Relaxed crystal structures

NaTl2O2F3 (Pmmn), relaxed in PBE:
{"group": "Pmmn", "origin": 2, "cell": {"a": 11.952, "b": 3.624, "c": 5.632}, "sites": [["Na", "2a", 0.25, 0.25, 0.3213], ["Tl", "4f", 0.9285, 0.25, 0.2126], ["O", "4f", 0.1012, 0.25, 0.0057], ["F", "4f", 0.0785, 0.25, 0.5039], ["F", "2b", 0.25, 0.75, 0.6044]]}

Tl2O2(CO3) (Cmcm), relaxed in r2SCAN+rVV10:
{"group": "Cmcm", "cell": {"a": 3.768, "b": 6.922, "c": 14.84}, "sites": [["Tl", "8f", 0, 0.1659, 0.0937], ["C", "4c", 0, 0.4332, 0.25], ["O", "4c", 0, 0.2482, 0.25], ["O", "8f", 0, 0.5194, 0.1736], ["O", "8f", 0, 0.1608, 0.9392]]}

NaTl2F4 (C2/m), relaxed in r2SCAN+rVV10:
{"group": "C2/m", "cell": {"a": 10.492, "b": 6.074, "c": 7.564, "beta": 90.97}, "sites": [["Tl", "2a", 0, 0, 0], ["Tl", "2c", 0, 0, 0.5], ["Tl", "4i", 0.6825, 0, 0.2155], ["Na", "4i", 0.3279, 0, 0.3184], ["F", "4i", 0.1915, 0, 0.1015], ["F", "8j", 0.4544, 0.2532, 0.1992], ["F", "4f", 0.25, 0.25, 0.5]]}

KTl3O2F4 (P21/m), relaxed in PBE:
{"group": "P2_1/m", "cell": {"a": 7.355, "b": 3.597, "c": 13.538, "beta": 91.65}, "sites": [["K", "2e", 0.3971, 0.25, 0.8409], ["Tl", "2e", 0.8949, 0.25, 0.6707], ["Tl", "2e", 0.1457, 0.25, 0.0655], ["Tl", "2e", 0.6288, 0.25, 0.4265], ["O", "2e", 0.0252, 0.25, 0.9064], ["O", "2e", 0.5541, 0.25, 0.5894], ["F", "2e", 0.3229, 0.25, 0.1998], ["F", "2e", 0.7677, 0.25, 0.2856], ["F", "2e", 0.1703, 0.25, 0.5296], ["F", "2e", 0.6667, 0.25, -0.009]]}

KTl2O2F3 (Cmcm), relaxed in PBE:
{"group": "Cmcm", "cell": {"a": 3.501, "b": 11.701, "c": 14.155}, "sites": [["K", "4c", 0, 0.9455, 0.25], ["Tl", "8f", 0, 0.2067, 0.0933], ["O", "8f", 0, 0.1817, 0.9317], ["F", "4c", 0, 0.2678, 0.25], ["F", "8f", 0, 0.582, 0.1385]]}

Tl3AgO2F4 (P21/m), relaxed in r2SCAN+rVV10:
{"group": "P2_1/m", "cell": {"a": 7.116, "b": 3.528, "c": 12.209, "beta": 97.46}, "sites": [["Ag", "2e", 0.3624, 0.25, 0.8542], ["Tl", "2e", 0.9288, 0.25, 0.6629], ["Tl", "2e", 0.1623, 0.25, 0.0766], ["Tl", "2e", 0.5972, 0.25, 0.4058], ["O", "2e", 0.0164, 0.25, 0.8984], ["O", "2e", 0.5737, 0.25, 0.5937], ["F", "2e", 0.3993, 0.25, 0.2064], ["F", "2e", 0.7819, 0.25, 0.2755], ["F", "2e", 0.1812, 0.25, 0.5286], ["F", "2e", 0.6583, 0.25, 0.9863]]}

KTl3O2F4 (Pmc21), relaxed in PBE:
{"group": "Pmc2_1", "cell": {"a": 3.599, "b": 13.569, "c": 7.341}, "sites": [["K", "2a", 0, 0.5815, 0.396], ["Tl", "2a", 0, 0.8127, 0.1321], ["O", "2a", 0, 0.653, 0.0299], ["F", "2a", 0, 0.9513, 0.2887], ["F", "2a", 0, 0.2762, 0.1587], ["Tl", "2b", 0.5, 0.9127, 0.6077], ["Tl", "2b", 0.5, 0.6757, 0.8545], ["O", "2b", 0.5, 0.8366, 0.9541], ["F", "2b", 0.5, 0.5376, 0.6951], ["F", "2b", 0.5, 0.2404, 0.8241]]}

RbTl3O2F4 (Pmc21), relaxed in r2SCAN+rVV10:
{"group": "Pmc2_1", "cell": {"a": 3.536, "b": 12.971, "c": 7.333}, "sites": [["Rb", "2a", 0, 0.5804, 0.4], ["Tl", "2a", 0, 0.8181, 0.1435], ["O", "2a", 0, 0.6565, 0.027], ["F", "2a", 0, 0.9545, 0.3147], ["F", "2a", 0, 0.26, 0.1671], ["Tl", "2b", 0.5, 0.9194, 0.6061], ["Tl", "2b", 0.5, 0.6859, 0.8559], ["O", "2b", 0.5, 0.8484, 0.9715], ["F", "2b", 0.5, 0.546, 0.6934], ["F", "2b", 0.5, 0.2396, 0.8305]]}
